Relaxed structures from a DFT study of the solute Mo on the (111) surface of Cu (Fm-3m); unreconstructed, with the B step (close-packed, with a triangular microfacet), on the vicinal (332) surface with terraces 11.7 Å wide, one Mo per 7.6 Å of step

They can include metastable forms, forms that only their symmetry keeps from distorting, and reference structures, such as a clean host or a free molecule. Many lattices were held, and may come from another functional.

A slab (80 Cu and 1 Mo atoms), relaxed in PBEsol with the first 39 atoms held:
81
Lattice="7.5721 0 0 0 11.8387 0 0 0 23.9" pbc="T T F"
Cu 1.262 7.534 5.503
Cu 3.786 7.534 5.503
Cu 6.31 7.534 5.503
Cu 0 9.686 5.884
Cu 2.524 9.686 5.884
Cu 5.048 9.686 5.884
Cu 1.262 0 6.264
Cu 3.786 0 6.264
Cu 6.31 0 6.264
Cu 0 2.152 6.645
Cu 2.524 2.152 6.645
Cu 5.048 2.152 6.645
Cu 1.262 4.305 7.025
Cu 3.786 4.305 7.025
Cu 6.31 4.305 7.025
Cu 0 6.457 7.406
Cu 2.524 6.457 7.406
Cu 5.048 6.457 7.406
Cu 1.262 8.61 7.786
Cu 3.786 8.61 7.786
Cu 6.31 8.61 7.786
Cu 0 10.762 8.167
Cu 2.524 10.762 8.167
Cu 5.048 10.762 8.167
Cu 1.262 1.076 8.547
Cu 3.786 1.076 8.547
Cu 6.31 1.076 8.547
Cu 0 3.229 8.928
Cu 2.524 3.229 8.928
Cu 5.048 3.229 8.928
Cu 1.262 5.381 9.308
Cu 3.786 5.381 9.308
Cu 6.31 5.381 9.308
Cu 0 7.534 9.689
Cu 2.524 7.534 9.689
Cu 5.048 7.534 9.689
Cu 1.262 9.686 10.069
Cu 3.786 9.686 10.069
Cu 6.31 9.686 10.069
Cu 0 0.006 10.426
Cu 2.531 0.005 10.428
Cu 5.041 0.005 10.428
Cu 1.261 2.151 10.811
Cu 3.786 2.16 10.809
Cu 6.311 2.151 10.811
Cu 0 4.312 11.187
Cu 2.523 4.312 11.187
Cu 5.049 4.312 11.187
Cu 1.263 6.452 11.586
Cu 3.786 6.464 11.586
Cu 6.309 6.452 11.586
Cu 0 8.592 11.959
Cu 2.52 8.6 11.983
Cu 5.052 8.6 11.983
Cu 1.271 10.77 12.313
Cu 3.786 10.76 12.33
Cu 6.301 10.77 12.313
Cu 0 1.068 12.708
Cu 2.522 1.073 12.697
Cu 5.05 1.073 12.697
Cu 1.261 3.243 13.054
Cu 3.786 3.227 13.058
Cu 6.311 3.243 13.054
Cu 0 5.437 13.507
Cu 2.537 5.421 13.497
Cu 5.035 5.421 13.497
Cu 1.279 7.517 13.926
Cu 6.293 7.517 13.926
Cu 3.786 7.553 13.902
Mo 0 9.7 14.232
Cu 2.54 9.696 14.266
Cu 5.033 9.696 14.266
Cu 1.284 0.021 14.63
Cu 3.786 0 14.606
Cu 6.288 0.021 14.63
Cu 2.535 2.149 14.949
Cu 5.038 2.149 14.949
Cu 0 2.132 14.955
Cu 1.264 4.251 15.244
Cu 6.308 4.251 15.244
Cu 3.786 4.263 15.262

A slab (80 Cu and 1 Mo atoms), relaxed in PBEsol with the first 39 atoms held:
81
Lattice="7.5721 0 0 0 11.8387 0 0 0 23.9" pbc="T T F"
Cu 1.262 7.534 5.503
Cu 3.786 7.534 5.503
Cu 6.31 7.534 5.503
Cu 0 9.686 5.884
Cu 2.524 9.686 5.884
Cu 5.048 9.686 5.884
Cu 1.262 0 6.264
Cu 3.786 0 6.264
Cu 6.31 0 6.264
Cu 0 2.152 6.645
Cu 2.524 2.152 6.645
Cu 5.048 2.152 6.645
Cu 1.262 4.305 7.025
Cu 3.786 4.305 7.025
Cu 6.31 4.305 7.025
Cu 0 6.457 7.406
Cu 2.524 6.457 7.406
Cu 5.048 6.457 7.406
Cu 1.262 8.61 7.786
Cu 3.786 8.61 7.786
Cu 6.31 8.61 7.786
Cu 0 10.762 8.167
Cu 2.524 10.762 8.167
Cu 5.048 10.762 8.167
Cu 1.262 1.076 8.547
Cu 3.786 1.076 8.547
Cu 6.31 1.076 8.547
Cu 0 3.229 8.928
Cu 2.524 3.229 8.928
Cu 5.048 3.229 8.928
Cu 1.262 5.381 9.308
Cu 3.786 5.381 9.308
Cu 6.31 5.381 9.308
Cu 0 7.534 9.689
Cu 2.524 7.534 9.689
Cu 5.048 7.534 9.689
Cu 1.262 9.686 10.069
Cu 3.786 9.686 10.069
Cu 6.31 9.686 10.069
Cu 0 11.833 10.437
Cu 2.523 11.835 10.437
Cu 5.049 11.835 10.437
Cu 1.264 2.15 10.805
Cu 6.308 2.15 10.805
Cu 3.786 2.163 10.809
Cu 0 4.308 11.193
Cu 2.524 4.32 11.2
Cu 5.048 4.32 11.2
Cu 1.278 6.465 11.573
Cu 3.786 6.457 11.599
Cu 6.294 6.465 11.573
Cu 0 8.592 11.972
Cu 2.523 8.601 11.968
Cu 5.049 8.601 11.968
Cu 3.786 10.745 12.332
Cu 1.262 10.753 12.33
Cu 6.31 10.753 12.33
Cu 0 1.071 12.694
Cu 2.533 1.064 12.692
Cu 5.039 1.064 12.692
Cu 1.283 3.215 13.069
Cu 6.29 3.215 13.069
Cu 3.786 3.253 13.064
Mo 0 5.441 13.551
Cu 2.537 5.457 13.553
Cu 5.035 5.457 13.553
Cu 1.279 7.599 13.919
Cu 3.786 7.585 13.903
Cu 6.293 7.599 13.919
Cu 0 9.71 14.235
Cu 2.532 9.729 14.233
Cu 5.04 9.729 14.233
Cu 1.261 0.001 14.583
Cu 3.786 0.007 14.599
Cu 6.311 0.001 14.583
Cu 0 2.121 14.952
Cu 2.534 2.112 14.956
Cu 5.038 2.112 14.956
Cu 1.279 4.22 15.34
Cu 3.786 4.219 15.278
Cu 6.293 4.22 15.34

A slab (80 Cu and 1 Mo atoms, net moment 2.3 μB), relaxed in PBEsol with the first 39 atoms held:
81
Lattice="7.5721 0 0 0 11.8387 0 0 0 23.9" pbc="T T F"
Cu 1.262 7.534 5.503
Cu 3.786 7.534 5.503
Cu 6.31 7.534 5.503
Cu 0 9.686 5.884
Cu 2.524 9.686 5.884
Cu 5.048 9.686 5.884
Cu 1.262 0 6.264
Cu 3.786 0 6.264
Cu 6.31 0 6.264
Cu 0 2.152 6.645
Cu 2.524 2.152 6.645
Cu 5.048 2.152 6.645
Cu 1.262 4.305 7.025
Cu 3.786 4.305 7.025
Cu 6.31 4.305 7.025
Cu 0 6.457 7.406
Cu 2.524 6.457 7.406
Cu 5.048 6.457 7.406
Cu 1.262 8.61 7.786
Cu 3.786 8.61 7.786
Cu 6.31 8.61 7.786
Cu 0 10.762 8.167
Cu 2.524 10.762 8.167
Cu 5.048 10.762 8.167
Cu 1.262 1.076 8.547
Cu 3.786 1.076 8.547
Cu 6.31 1.076 8.547
Cu 0 3.229 8.928
Cu 2.524 3.229 8.928
Cu 5.048 3.229 8.928
Cu 1.262 5.381 9.308
Cu 3.786 5.381 9.308
Cu 6.31 5.381 9.308
Cu 0 7.534 9.689
Cu 2.524 7.534 9.689
Cu 5.048 7.534 9.689
Cu 1.262 9.686 10.069
Cu 3.786 9.686 10.069
Cu 6.31 9.686 10.069
Cu 0.001 0 10.437
Cu 2.523 0 10.437
Cu 5.048 0 10.437
Cu 1.262 2.159 10.81
Cu 3.785 2.156 10.809
Cu 6.311 2.156 10.809
Cu 2.526 4.318 11.186
Cu 5.048 4.316 11.19
Cu 7.57 4.318 11.186
Cu 1.262 6.456 11.581
Cu 3.792 6.462 11.575
Cu 6.304 6.462 11.575
Cu 0.003 8.595 11.967
Cu 2.521 8.595 11.967
Cu 5.048 8.599 11.969
Cu 1.262 10.757 12.329
Cu 3.785 10.756 12.325
Cu 6.312 10.756 12.325
Cu 0 1.079 12.698
Cu 2.524 1.079 12.698
Cu 5.048 1.079 12.7
Cu 3.786 3.247 13.056
Cu 6.31 3.247 13.056
Cu 1.262 3.259 13.068
Cu 2.536 5.457 13.502
Cu 5.048 5.454 13.506
Cu 7.56 5.457 13.502
Cu 1.262 7.559 13.91
Cu 3.784 7.569 13.881
Cu 6.312 7.569 13.881
Cu 0.003 9.703 14.223
Cu 2.521 9.703 14.223
Cu 5.048 9.693 14.223
Cu 1.262 11.834 14.589
Cu 3.79 11.822 14.581
Cu 6.306 11.822 14.581
Cu 2.526 2.117 14.968
Cu 5.048 2.107 14.96
Cu 7.57 2.117 14.968
Cu 3.816 4.235 15.261
Cu 6.28 4.235 15.261
Mo 1.262 4.312 15.371

A slab (81 Cu and 1 Mo atoms, net moment 3 μB), relaxed in PBEsol with the first 39 atoms held:
82
Lattice="7.5721 0 0 0 11.8387 0 0 0 23.9" pbc="T T F"
Cu 1.262 7.534 5.503
Cu 3.786 7.534 5.503
Cu 6.31 7.534 5.503
Cu 0 9.686 5.884
Cu 2.524 9.686 5.884
Cu 5.048 9.686 5.884
Cu 1.262 0 6.264
Cu 3.786 0 6.264
Cu 6.31 0 6.264
Cu 0 2.152 6.645
Cu 2.524 2.152 6.645
Cu 5.048 2.152 6.645
Cu 1.262 4.305 7.025
Cu 3.786 4.305 7.025
Cu 6.31 4.305 7.025
Cu 0 6.457 7.406
Cu 2.524 6.457 7.406
Cu 5.048 6.457 7.406
Cu 1.262 8.61 7.786
Cu 3.786 8.61 7.786
Cu 6.31 8.61 7.786
Cu 0 10.762 8.167
Cu 2.524 10.762 8.167
Cu 5.048 10.762 8.167
Cu 1.262 1.076 8.547
Cu 3.786 1.076 8.547
Cu 6.31 1.076 8.547
Cu 0 3.229 8.928
Cu 2.524 3.229 8.928
Cu 5.048 3.229 8.928
Cu 1.262 5.381 9.308
Cu 3.786 5.381 9.308
Cu 6.31 5.381 9.308
Cu 0 7.534 9.689
Cu 2.524 7.534 9.689
Cu 5.048 7.534 9.689
Cu 1.262 9.686 10.069
Cu 3.786 9.686 10.069
Cu 6.31 9.686 10.069
Cu 2.524 11.834 10.442
Cu 5.049 11.835 10.444
Cu 7.571 11.835 10.444
Cu 1.261 2.15 10.806
Cu 3.787 2.15 10.806
Cu 6.31 2.162 10.819
Cu -0.001 4.32 11.202
Cu 2.524 4.304 11.176
Cu 5.049 4.32 11.202
Cu 1.253 6.46 11.57
Cu 3.795 6.46 11.57
Cu 6.31 6.453 11.612
Cu 2.524 8.609 11.94
Cu 5.056 8.61 11.951
Cu 7.564 8.61 11.951
Cu 1.267 10.748 12.343
Cu 3.781 10.748 12.343
Cu 6.31 10.758 12.34
Cu 2.524 1.069 12.7
Cu 5.049 1.079 12.702
Cu 7.571 1.079 12.702
Cu 1.258 3.234 13.056
Cu 3.79 3.234 13.056
Cu 6.31 3.268 13.079
Cu 2.524 5.397 13.413
Cu 0.007 5.456 13.56
Cu 5.041 5.456 13.56
Cu 1.241 7.603 13.848
Cu 3.807 7.603 13.848
Cu 6.31 7.589 13.885
Cu -0.001 9.712 14.241
Cu 5.049 9.712 14.241
Cu 2.524 9.685 14.285
Cu 1.262 11.835 14.593
Cu 3.786 11.835 14.593
Cu 6.31 11.833 14.594
Cu 0 2.126 14.947
Cu 2.524 2.116 14.948
Cu 5.048 2.126 14.947
Cu 1.273 4.231 15.305
Cu 3.775 4.231 15.305
Cu 6.31 4.234 15.3
Mo 2.524 6.448 15.676

A slab (81 Cu and 1 Mo atoms, net moment 3.7 μB), relaxed in PBEsol with the first 39 atoms held:
82
Lattice="7.5721 0 0 0 11.8387 0 0 0 23.9" pbc="T T F"
Cu 1.262 7.534 5.503
Cu 3.786 7.534 5.503
Cu 6.31 7.534 5.503
Cu 0 9.686 5.884
Cu 2.524 9.686 5.884
Cu 5.048 9.686 5.884
Cu 1.262 0 6.264
Cu 3.786 0 6.264
Cu 6.31 0 6.264
Cu 0 2.152 6.645
Cu 2.524 2.152 6.645
Cu 5.048 2.152 6.645
Cu 1.262 4.305 7.025
Cu 3.786 4.305 7.025
Cu 6.31 4.305 7.025
Cu 0 6.457 7.406
Cu 2.524 6.457 7.406
Cu 5.048 6.457 7.406
Cu 1.262 8.61 7.786
Cu 3.786 8.61 7.786
Cu 6.31 8.61 7.786
Cu 0 10.762 8.167
Cu 2.524 10.762 8.167
Cu 5.048 10.762 8.167
Cu 1.262 1.076 8.547
Cu 3.786 1.076 8.547
Cu 6.31 1.076 8.547
Cu 0 3.229 8.928
Cu 2.524 3.229 8.928
Cu 5.048 3.229 8.928
Cu 1.262 5.381 9.308
Cu 3.786 5.381 9.308
Cu 6.31 5.381 9.308
Cu 0 7.534 9.689
Cu 2.524 7.534 9.689
Cu 5.048 7.534 9.689
Cu 1.262 9.686 10.069
Cu 3.786 9.686 10.069
Cu 6.31 9.686 10.069
Cu 0 0.011 10.428
Cu 2.524 0.011 10.428
Cu 5.048 0.015 10.421
Cu 1.262 2.155 10.82
Cu 3.784 2.153 10.821
Cu 6.312 2.153 10.821
Cu 0.001 4.318 11.193
Cu 2.523 4.318 11.193
Cu 5.048 4.313 11.19
Cu 1.262 6.462 11.608
Cu 3.786 6.453 11.594
Cu 6.31 6.453 11.594
Cu 0.002 8.587 11.95
Cu 2.522 8.587 11.95
Cu 5.048 8.595 11.983
Cu 1.262 10.764 12.292
Cu 3.802 10.778 12.291
Cu 6.294 10.778 12.291
Cu 0.011 1.056 12.724
Cu 2.513 1.056 12.724
Cu 5.048 1.073 12.719
Cu 1.262 3.241 13.061
Cu 3.782 3.243 13.059
Cu 6.314 3.243 13.059
Cu 5.048 5.441 13.511
Cu 0.008 5.453 13.519
Cu 2.517 5.453 13.519
Cu 3.784 7.555 13.913
Cu 6.312 7.555 13.913
Cu 1.262 7.604 13.998
Cu 2.61 9.722 14.128
Cu 7.486 9.722 14.128
Cu 5.048 9.709 14.228
Cu 3.788 11.834 14.622
Cu 6.308 11.834 14.622
Cu 1.262 11.761 14.694
Cu 0.009 2.115 14.957
Cu 2.515 2.115 14.957
Cu 5.048 2.126 14.956
Cu 3.784 4.237 15.248
Cu 6.313 4.237 15.248
Cu 1.262 4.24 15.256
Mo 1.262 9.36 16.129

A slab (81 Cu and 1 Mo atoms, net moment 3.8 μB), relaxed in PBEsol with the first 39 atoms held:
82
Lattice="7.5721 0 0 0 11.8387 0 0 0 23.9" pbc="T T F"
Cu 1.262 7.534 5.503
Cu 3.786 7.534 5.503
Cu 6.31 7.534 5.503
Cu 0 9.686 5.884
Cu 2.524 9.686 5.884
Cu 5.048 9.686 5.884
Cu 1.262 0 6.264
Cu 3.786 0 6.264
Cu 6.31 0 6.264
Cu 0 2.152 6.645
Cu 2.524 2.152 6.645
Cu 5.048 2.152 6.645
Cu 1.262 4.305 7.025
Cu 3.786 4.305 7.025
Cu 6.31 4.305 7.025
Cu 0 6.457 7.406
Cu 2.524 6.457 7.406
Cu 5.048 6.457 7.406
Cu 1.262 8.61 7.786
Cu 3.786 8.61 7.786
Cu 6.31 8.61 7.786
Cu 0 10.762 8.167
Cu 2.524 10.762 8.167
Cu 5.048 10.762 8.167
Cu 1.262 1.076 8.547
Cu 3.786 1.076 8.547
Cu 6.31 1.076 8.547
Cu 0 3.229 8.928
Cu 2.524 3.229 8.928
Cu 5.048 3.229 8.928
Cu 1.262 5.381 9.308
Cu 3.786 5.381 9.308
Cu 6.31 5.381 9.308
Cu 0 7.534 9.689
Cu 2.524 7.534 9.689
Cu 5.048 7.534 9.689
Cu 1.262 9.686 10.069
Cu 3.786 9.686 10.069
Cu 6.31 9.686 10.069
Cu 0 0.002 10.425
Cu 2.53 11.836 10.437
Cu 5.043 11.836 10.437
Cu 1.264 2.156 10.804
Cu 3.786 2.16 10.8
Cu 6.308 2.156 10.804
Cu 0 4.31 11.191
Cu 2.523 4.313 11.192
Cu 5.049 4.313 11.192
Cu 1.264 6.45 11.586
Cu 6.308 6.45 11.586
Cu 3.786 6.457 11.587
Cu 0 8.588 11.948
Cu 2.521 8.602 11.981
Cu 5.051 8.602 11.981
Cu 1.265 10.757 12.31
Cu 6.307 10.757 12.31
Cu 3.786 10.744 12.367
Cu 0 1.077 12.679
Cu 2.534 1.08 12.684
Cu 5.038 1.08 12.684
Cu 1.257 3.229 13.064
Cu 3.786 3.247 13.057
Cu 6.315 3.229 13.064
Cu 0 5.428 13.504
Cu 2.524 5.439 13.509
Cu 5.048 5.439 13.509
Cu 1.262 7.548 13.885
Cu 6.31 7.548 13.885
Cu 3.786 7.572 13.885
Cu 0 9.657 14.176
Cu 2.504 9.699 14.294
Cu 5.068 9.699 14.294
Cu 1.304 0.024 14.559
Cu 3.786 0 14.611
Cu 6.268 0.024 14.559
Cu 0 2.088 15.01
Cu 2.529 2.134 14.954
Cu 5.043 2.134 14.954
Cu 1.258 4.232 15.252
Cu 3.786 4.247 15.254
Cu 6.314 4.232 15.252
Mo 0 10.785 16.398
